Relaxed structures from a DFT study of Sb on Si's site at the Frank partial of interstitial type in Si (Fd-3m)

They can include metastable forms and reference structures, such as a clean host or a free molecule. Learned potentials proposed many of the starting structures, and made any amorphous part.

The defect in the dipole's cell (SbSi623, charge +1), relaxed in r2SCAN:
624
Lattice="20.0514 -20.3168 -0.0005 20.2121 20.3168 -0.0013 0 0 15.3992" pbc="T T T"
Si 25.357 -12.393 0.02
Si 18.643 -9.762 0.018
Si 14.118 -9.159 0.003
Si 20.891 -9.017 0.039
Si 14.131 -6.769 0.042
Si 25.552 6.799 0.04
Si 18.795 9.021 0.038
Si 25.575 9.19 0.001
Si 21.043 9.772 0.017
Si 14.338 12.398 0.02
Si 25.371 -10.05 0.058
Si 27.656 -9.523 0.102
Si 27.653 -7.14 0.118
Si 20.909 -6.668 0.079
Si 29.919 -6.568 0.131
Si 23.187 -5.989 0.099
Si 16.365 -5.898 0.067
Si 23.212 -3.617 0.138
Si 16.376 -3.519 0.118
Si 11.796 -2.811 0.12
Si 18.653 -2.739 0.128
Si 21.024 2.752 0.126
Si 27.884 3.068 0.102
Si 23.299 3.54 0.115
Si 16.446 3.605 0.139
Si 23.32 5.92 0.065
Si 16.491 5.981 0.099
Si 9.775 6.562 0.131
Si 18.769 6.671 0.078
Si 12.039 7.142 0.119
Si 12.037 9.523 0.102
Si 14.321 10.055 0.058
Si 29.949 -4.173 0.17
Si 25.502 -2.939 0.161
Si 18.698 -0.367 0.191
Si 20.97 0.38 0.19
Si 14.161 2.895 0.167
Si 9.756 4.165 0.176
Si 25.325 -0.541 0.261
Si 14.17 0.474 0.279
Si 11.911 -0.295 0.425
Sb 27.761 0.342 0.463
Si 8.302 -1.338 1.472
Si 31.382 1.341 1.474
Si 6.015 -1.135 1.597
Si 33.675 1.143 1.597
Si 19.751 -19.147 1.75
Si 35.863 -1.949 1.737
Si 33.755 -1.119 1.655
Si 5.955 1.126 1.655
Si 3.846 1.957 1.738
Si 37.817 1.98 1.732
Si 22.092 18.35 1.731
Si 19.946 19.159 1.749
Si 17.563 -15.995 1.836
Si 6.385 -4.766 1.84
Si 8.503 -3.634 1.84
Si 31.194 3.645 1.843
Si 33.312 4.782 1.839
Si 22.132 16.009 1.834
Si 24.118 -16.061 1.869
Si 19.758 -15.203 1.854
Si 26.441 -13.251 1.944
Si 13.081 -13.207 1.868
Si 19.753 -12.872 1.897
Si 15.264 -12.232 1.888
Si 21.988 -12.145 1.919
Si 15.27 -9.874 1.926
Si 10.809 -9.569 1.892
Si 17.498 -9.02 1.947
Si 10.853 -7.191 1.888
Si 33.336 -4.737 1.899
Si 35.63 -4.248 1.868
Si 6.362 4.74 1.897
Si 28.84 7.226 1.893
Si 22.191 9.035 1.945
Si 28.885 9.603 1.892
Si 24.418 9.894 1.925
Si 17.706 12.154 1.918
Si 24.429 12.251 1.886
Si 19.939 12.884 1.896
Si 26.612 13.225 1.865
Si 13.254 13.255 1.945
Si 19.938 15.215 1.853
Si 28.739 -10.44 2.031
Si 22.007 -9.81 1.961
Si 24.283 -9.186 1.986
Si 31.004 -7.498 2.042
Si 24.301 -6.823 2.022
Si 17.512 -6.658 1.988
Si 26.584 -6.209 2.047
Si 12.975 -6.03 1.971
Si 19.774 -5.885 2.008
Si 12.963 -3.594 2.035
Si 19.801 -3.522 2.05
Si 15.223 -2.736 2.05
Si 24.455 2.755 2.043
Si 19.875 3.532 2.049
Si 19.91 5.895 2.006
Si 26.708 6.084 1.979
Si 13.105 6.208 2.047
Si 22.171 6.673 1.987
Si 15.385 6.827 2.021
Si 8.693 7.497 2.041
Si 15.408 9.19 1.985
Si 17.683 9.819 1.96
Si 10.955 10.44 2.031
Si 26.614 -3.8 2.09
Si 28.909 -3.207 2.147
Si 22.088 -2.792 2.071
Si 22.091 -0.414 2.132
Si 17.562 0.423 2.124
Si 17.588 2.799 2.067
Si 10.79 3.157 2.136
Si 26.705 3.654 2.065
Si 13.068 3.801 2.083
Si 15.297 -0.341 2.177
Si 24.35 0.357 2.198
Si 10.876 0.72 2.424
Si 28.897 -0.81 2.611
Si 8.827 -0.068 3.335
Si 30.928 0.084 3.372
Si 5.038 -1.926 3.544
Si 34.654 1.939 3.544
Si 32.576 -1.597 3.584
Si 2.884 -1.157 3.647
Si 36.81 1.17 3.644
Si 7.155 1.597 3.575
Si 20.762 -18.342 3.679
Si 36.852 -1.143 3.664
Si 2.848 1.155 3.663
Si 18.937 18.354 3.679
Si 20.833 -16 3.774
Si 23.049 -15.262 3.796
Si 16.47 -15.228 3.766
Si 16.431 -12.907 3.809
Si 23.078 -12.949 3.841
Si 18.643 -12.099 3.826
Si 11.954 -10.23 3.818
Si 9.705 -6.538 3.803
Si 5.182 -4.215 3.756
Si 9.725 -4.149 3.788
Si 32.254 -3.878 3.821
Si 7.444 3.882 3.819
Si 29.972 4.172 3.788
Si 34.514 4.229 3.755
Si 29.989 6.563 3.804
Si 32.124 7.722 3.796
Si 27.737 10.256 3.818
Si 21.05 12.113 3.825
Si 27.782 12.619 3.796
Si 23.261 12.922 3.807
Si 16.616 12.958 3.841
Si 23.226 15.244 3.765
Si 16.647 15.271 3.797
Si 18.863 16.012 3.774
Si 25.357 -12.393 3.87
Si 25.371 -10.05 3.909
Si 18.646 -9.759 3.868
Si 14.115 -9.164 3.854
Si 20.895 -9.011 3.889
Si 14.13 -6.772 3.893
Si 20.917 -6.661 3.929
Si 16.364 -5.9 3.917
Si 23.321 5.916 3.915
Si 16.491 5.98 3.949
Si 18.769 6.67 3.928
Si 25.55 6.806 3.902
Si 18.795 9.021 3.888
Si 25.574 9.194 3.856
Si 21.043 9.772 3.867
Si 14.321 10.055 3.908
Si 14.338 12.398 3.871
Si 27.655 -9.522 3.952
Si 27.653 -7.14 3.97
Si 29.921 -6.574 3.987
Si 23.196 -5.974 3.95
Si 29.947 -4.182 4.045
Si 23.234 -3.598 3.991
Si 16.375 -3.52 3.968
Si 25.521 -2.891 4.022
Si 11.796 -2.811 3.97
Si 18.652 -2.74 3.979
Si 18.694 -0.367 4.044
Si 20.965 0.38 4.05
Si 21.027 2.751 3.977
Si 27.902 2.837 3.972
Si 14.161 2.895 4.017
Si 23.305 3.534 3.969
Si 16.446 3.605 3.99
Si 9.756 4.165 4.026
Si 9.775 6.562 3.981
Si 12.039 7.142 3.969
Si 12.038 9.523 3.953
Si 25.511 -0.471 4.13
Si 14.17 0.473 4.129
Si 11.911 -0.295 4.275
Si 27.764 0.315 4.32
Si 8.302 -1.338 5.322
Si 31.413 1.362 5.349
Si 6.015 -1.135 5.446
Si 33.758 -1.115 5.518
Si 5.955 1.126 5.505
Si 33.697 1.147 5.457
Si 19.749 -19.146 5.599
Si 35.863 -1.949 5.594
Si 3.846 1.957 5.588
Si 37.814 1.98 5.581
Si 22.092 18.351 5.581
Si 19.946 19.159 5.6
Si 24.118 -16.061 5.718
Si 17.563 -15.995 5.686
Si 19.757 -15.203 5.704
Si 13.082 -13.205 5.718
Si 19.754 -12.872 5.747
Si 15.265 -12.23 5.737
Si 10.807 -9.573 5.741
Si 10.853 -7.194 5.737
Si 6.385 -4.765 5.69
Si 33.336 -4.735 5.749
Si 35.63 -4.248 5.719
Si 8.503 -3.633 5.689
Si 31.194 3.658 5.691
Si 6.362 4.74 5.747
Si 33.313 4.786 5.689
Si 28.838 7.215 5.737
Si 28.885 9.595 5.74
Si 24.428 12.252 5.737
Si 19.939 12.884 5.746
Si 26.611 13.227 5.716
Si 19.938 15.215 5.703
Si 22.131 16.01 5.684
Si 26.441 -13.251 5.794
Si 21.988 -12.144 5.769
Si 15.271 -9.873 5.775
Si 22.008 -9.809 5.811
Si 24.284 -9.183 5.835
Si 17.499 -9.018 5.796
Si 17.514 -6.657 5.838
Si 12.974 -6.031 5.821
Si 26.716 6.053 5.819
Si 22.171 6.671 5.837
Si 22.191 9.033 5.795
Si 15.408 9.19 5.835
Si 17.682 9.819 5.81
Si 24.416 9.896 5.777
Si 17.706 12.154 5.768
Si 13.254 13.256 5.795
Si 28.739 -10.441 5.881
Si 31.004 -7.5 5.896
Si 24.304 -6.82 5.871
Si 26.585 -6.204 5.897
Si 19.777 -5.883 5.857
Si 26.621 -3.796 5.935
Si 12.962 -3.595 5.885
Si 19.806 -3.52 5.899
Si 22.093 -2.788 5.918
Si 15.222 -2.737 5.9
Si 24.464 2.75 5.897
Si 17.589 2.799 5.917
Si 19.876 3.532 5.899
Si 26.722 3.614 5.885
Si 13.067 3.801 5.932
Si 19.91 5.895 5.856
Si 13.105 6.207 5.897
Si 15.385 6.827 5.871
Si 8.693 7.497 5.891
Si 10.955 10.439 5.883
Si 28.899 -3.152 5.99
Si 22.117 -0.412 5.973
Si 15.296 -0.341 6.028
Si 17.56 0.422 5.976
Si 24.382 0.354 6.026
Si 10.789 3.157 5.985
Si 28.818 -0.71 6.298
Si 10.875 0.72 6.274
Si 8.826 -0.068 7.184
Si 30.871 0.079 7.194
Si 5.039 -1.925 7.394
Si 32.543 -1.589 7.428
Si 7.154 1.597 7.425
Si 34.666 1.942 7.402
Si 20.762 -18.342 7.528
Si 2.885 -1.157 7.496
Si 36.855 -1.143 7.518
Si 2.847 1.155 7.512
Si 36.818 1.17 7.5
Si 18.939 18.353 7.531
Si 20.833 -16 7.624
Si 23.049 -15.262 7.646
Si 16.47 -15.227 7.616
Si 5.182 -4.214 7.606
Si 9.725 -4.15 7.637
Si 29.966 4.17 7.637
Si 34.514 4.231 7.605
Si 32.122 7.721 7.645
Si 27.782 12.616 7.644
Si 23.226 15.245 7.615
Si 16.648 15.271 7.647
Si 18.863 16.012 7.624
Si 16.431 -12.905 7.658
Si 23.078 -12.949 7.691
Si 25.357 -12.392 7.719
Si 18.644 -12.098 7.676
Si 11.954 -10.231 7.667
Si 18.647 -9.758 7.718
Si 14.114 -9.164 7.703
Si 20.896 -9.01 7.738
Si 14.13 -6.772 7.742
Si 9.705 -6.54 7.652
Si 32.251 -3.874 7.669
Si 7.444 3.882 7.669
Si 29.987 6.561 7.652
Si 25.557 6.791 7.74
Si 18.795 9.021 7.738
Si 25.577 9.184 7.701
Si 21.042 9.772 7.716
Si 27.737 10.252 7.665
Si 21.05 12.113 7.674
Si 14.338 12.398 7.72
Si 23.26 12.925 7.657
Si 16.616 12.957 7.691
Si 25.371 -10.049 7.757
Si 27.656 -9.521 7.802
Si 27.653 -7.139 7.818
Si 20.918 -6.66 7.778
Si 29.917 -6.559 7.83
Si 23.197 -5.972 7.799
Si 16.365 -5.899 7.766
Si 23.239 -3.596 7.838
Si 16.376 -3.519 7.817
Si 11.795 -2.812 7.819
Si 18.654 -2.739 7.827
Si 21.03 2.75 7.826
Si 27.896 2.83 7.817
Si 23.308 3.533 7.815
Si 16.446 3.605 7.839
Si 23.324 5.914 7.765
Si 16.49 5.98 7.799
Si 9.775 6.561 7.831
Si 18.768 6.671 7.777
Si 12.039 7.14 7.819
Si 12.038 9.521 7.802
Si 14.321 10.055 7.758
Si 29.939 -4.162 7.876
Si 25.524 -2.886 7.866
Si 18.703 -0.367 7.891
Si 20.978 0.378 7.89
Si 14.16 2.895 7.866
Si 9.756 4.165 7.876
Si 25.516 -0.464 7.977
Si 14.167 0.473 7.978
Si 11.909 -0.295 8.124
Si 27.773 0.311 8.132
Si 8.302 -1.338 9.171
Si 31.395 1.354 9.176
Si 6.015 -1.135 9.297
Si 33.682 1.146 9.3
Si 35.851 -1.947 9.439
Si 33.741 -1.115 9.357
Si 5.954 1.126 9.355
Si 3.844 1.957 9.438
Si 37.822 1.982 9.433
Si 22.095 18.35 9.432
Si 19.949 19.159 9.45
Si 19.755 -19.147 9.45
Si 17.565 -15.994 9.535
Si 6.385 -4.766 9.539
Si 8.503 -3.633 9.539
Si 31.193 3.652 9.535
Si 33.31 4.785 9.538
Si 22.132 16.009 9.535
Si 24.118 -16.061 9.568
Si 19.759 -15.202 9.553
Si 26.441 -13.252 9.643
Si 13.081 -13.206 9.565
Si 19.755 -12.871 9.596
Si 15.265 -12.23 9.587
Si 21.989 -12.144 9.618
Si 15.271 -9.873 9.624
Si 10.807 -9.572 9.59
Si 17.499 -9.018 9.646
Si 10.853 -7.194 9.586
Si 33.334 -4.734 9.596
Si 35.629 -4.247 9.568
Si 6.362 4.74 9.597
Si 28.837 7.217 9.584
Si 22.191 9.034 9.644
Si 28.885 9.596 9.588
Si 24.417 9.896 9.619
Si 17.706 12.154 9.618
Si 24.428 12.252 9.584
Si 19.939 12.884 9.596
Si 26.612 13.226 9.564
Si 13.253 13.257 9.644
Si 19.939 15.215 9.553
Si 28.739 -10.441 9.729
Si 22.008 -9.809 9.66
Si 24.284 -9.183 9.684
Si 31.002 -7.499 9.736
Si 24.305 -6.82 9.719
Si 17.514 -6.657 9.687
Si 26.585 -6.204 9.745
Si 12.974 -6.031 9.67
Si 19.776 -5.883 9.706
Si 12.962 -3.595 9.734
Si 19.806 -3.52 9.747
Si 15.222 -2.737 9.748
Si 24.464 2.75 9.746
Si 19.875 3.532 9.745
Si 26.723 3.614 9.728
Si 19.91 5.895 9.705
Si 26.716 6.053 9.668
Si 13.105 6.207 9.747
Si 22.171 6.672 9.684
Si 15.384 6.827 9.721
Si 8.693 7.496 9.741
Si 15.408 9.19 9.685
Si 17.683 9.819 9.66
Si 10.954 10.44 9.729
Si 26.622 -3.795 9.777
Si 28.901 -3.152 9.832
Si 22.093 -2.789 9.764
Si 22.117 -0.412 9.822
Si 17.559 0.422 9.82
Si 17.588 2.799 9.766
Si 10.789 3.157 9.835
Si 13.067 3.8 9.782
Si 15.296 -0.341 9.874
Si 24.383 0.354 9.871
Si 28.822 -0.709 10.115
Si 10.875 0.72 10.124
Si 8.826 -0.068 11.034
Si 30.87 0.082 11.037
Si 5.04 -1.926 11.244
Si 34.663 1.942 11.243
Si 32.54 -1.588 11.276
Si 2.886 -1.157 11.347
Si 36.816 1.17 11.345
Si 7.154 1.597 11.274
Si 20.763 -18.342 11.38
Si 36.852 -1.143 11.36
Si 2.848 1.155 11.364
Si 18.937 18.353 11.377
Si 20.833 -16 11.474
Si 23.049 -15.262 11.496
Si 16.472 -15.226 11.465
Si 16.432 -12.905 11.507
Si 23.077 -12.949 11.54
Si 18.644 -12.099 11.525
Si 11.954 -10.229 11.515
Si 9.705 -6.538 11.501
Si 5.182 -4.215 11.455
Si 9.725 -4.149 11.487
Si 32.252 -3.875 11.517
Si 7.444 3.882 11.519
Si 29.97 4.176 11.48
Si 34.517 4.231 11.451
Si 29.989 6.566 11.498
Si 32.124 7.724 11.493
Si 25.574 9.194 11.547
Si 27.737 10.255 11.512
Si 21.05 12.112 11.524
Si 27.782 12.618 11.493
Si 23.262 12.922 11.506
Si 16.616 12.958 11.54
Si 23.227 15.243 11.465
Si 16.647 15.271 11.495
Si 18.863 16.012 11.473
Si 25.357 -12.394 11.569
Si 25.37 -10.051 11.606
Si 18.647 -9.759 11.567
Si 14.115 -9.164 11.552
Si 20.895 -9.011 11.588
Si 14.13 -6.772 11.591
Si 20.917 -6.661 11.627
Si 23.196 -5.974 11.647
Si 16.364 -5.9 11.615
Si 23.321 5.917 11.613
Si 16.491 5.98 11.648
Si 18.769 6.67 11.627
Si 25.55 6.805 11.578
Si 18.796 9.021 11.588
Si 21.043 9.772 11.566
Si 14.321 10.055 11.607
Si 14.338 12.398 11.568
Si 27.655 -9.524 11.651
Si 27.652 -7.142 11.665
Si 29.918 -6.571 11.675
Si 29.942 -4.179 11.708
Si 23.235 -3.599 11.685
Si 16.375 -3.52 11.666
Si 25.522 -2.892 11.709
Si 11.796 -2.811 11.669
Si 18.651 -2.74 11.675
Si 18.693 -0.368 11.736
Si 20.963 0.379 11.729
Si 21.025 2.751 11.674
Si 27.901 2.835 11.66
Si 14.16 2.894 11.716
Si 23.302 3.536 11.659
Si 16.446 3.605 11.688
Si 9.756 4.165 11.726
Si 9.775 6.562 11.681
Si 12.039 7.142 11.668
Si 12.037 9.524 11.651
Si 25.514 -0.471 11.82
Si 14.17 0.473 11.828
Si 27.773 0.31 11.948
Si 11.91 -0.295 11.974
Si 8.303 -1.338 13.022
Si 31.404 1.365 13.017
Si 6.015 -1.135 13.147
Si 33.69 1.148 13.145
Si 33.75 -1.115 13.199
Si 5.955 1.126 13.205
Si 19.75 -19.147 13.3
Si 35.857 -1.948 13.285
Si 3.846 1.957 13.289
Si 37.815 1.98 13.282
Si 22.093 18.35 13.28
Si 19.947 19.159 13.297
Si 24.118 -16.06 13.418
Si 17.563 -15.995 13.385
Si 19.757 -15.203 13.403
Si 13.084 -13.202 13.414
Si 19.753 -12.873 13.446
Si 15.266 -12.229 13.436
Si 10.808 -9.569 13.439
Si 10.853 -7.191 13.436
Si 6.386 -4.766 13.39
Si 33.336 -4.737 13.442
Si 35.63 -4.247 13.417
Si 8.503 -3.634 13.389
Si 31.202 3.663 13.376
Si 6.362 4.74 13.447
Si 33.318 4.789 13.386
Si 28.84 7.225 13.43
Si 28.884 9.602 13.437
Si 24.429 12.251 13.435
Si 19.939 12.884 13.445
Si 26.612 13.225 13.414
Si 19.938 15.215 13.402
Si 22.132 16.009 13.384
Si 26.441 -13.251 13.493
Si 21.987 -12.146 13.468
Si 15.271 -9.872 13.474
Si 22.006 -9.811 13.51
Si 24.282 -9.187 13.534
Si 17.499 -9.019 13.495
Si 17.512 -6.658 13.537
Si 12.975 -6.03 13.52
Si 26.698 3.652 13.537
Si 26.708 6.084 13.507
Si 22.17 6.673 13.534
Si 22.191 9.035 13.494
Si 15.408 9.19 13.534
Si 17.683 9.819 13.51
Si 24.418 9.894 13.472
Si 17.706 12.154 13.468
Si 13.254 13.255 13.493
Si 28.739 -10.441 13.579
Si 31.003 -7.497 13.588
Si 24.3 -6.825 13.568
Si 26.582 -6.213 13.594
Si 19.774 -5.885 13.555
Si 26.615 -3.806 13.619
Si 12.963 -3.594 13.584
Si 19.801 -3.522 13.596
Si 22.087 -2.794 13.611
Si 15.223 -2.736 13.599
Si 17.588 2.799 13.616
Si 24.449 2.757 13.596
Si 19.874 3.532 13.596
Si 13.067 3.801 13.632
Si 19.91 5.895 13.555
Si 13.105 6.208 13.596
Si 15.385 6.827 13.57
Si 8.693 7.497 13.591
Si 10.954 10.441 13.58
Si 28.903 -3.199 13.668
Si 22.087 -0.416 13.661
Si 15.297 -0.341 13.726
Si 17.561 0.423 13.672
Si 24.343 0.357 13.686
Si 10.789 3.157 13.685
Si 28.914 -0.763 13.85
Si 10.876 0.72 13.974
Si 8.827 -0.068 14.884
Si 30.904 0.068 14.867
Si 5.039 -1.926 15.093
Si 32.564 -1.6 15.123
Si 7.155 1.597 15.124
Si 34.656 1.94 15.096
Si 20.762 -18.342 15.229
Si 2.884 -1.158 15.196
Si 36.853 -1.143 15.21
Si 2.848 1.155 15.212
Si 36.811 1.17 15.197
Si 18.938 18.354 15.227
Si 20.833 -16 15.324
Si 23.049 -15.262 15.346
Si 16.469 -15.229 15.316
Si 5.182 -4.215 15.305
Si 9.726 -4.149 15.337
Si 30.014 4.227 15.331
Si 34.513 4.229 15.304
Si 32.136 7.739 15.344
Si 27.783 12.617 15.344
Si 23.226 15.243 15.315
Si 16.647 15.271 15.345
Si 18.863 16.012 15.323
Si 16.429 -12.907 15.358
Si 23.078 -12.949 15.39
Si 18.642 -12.101 15.375
Si 11.958 -10.219 15.366
Si 9.705 -6.539 15.352
Si 32.258 -3.882 15.366
Si 7.444 3.882 15.369
Si 29.998 6.604 15.352
Si 27.738 10.253 15.365
Si 21.05 12.113 15.374
Si 23.261 12.922 15.356
Si 16.616 12.957 15.39
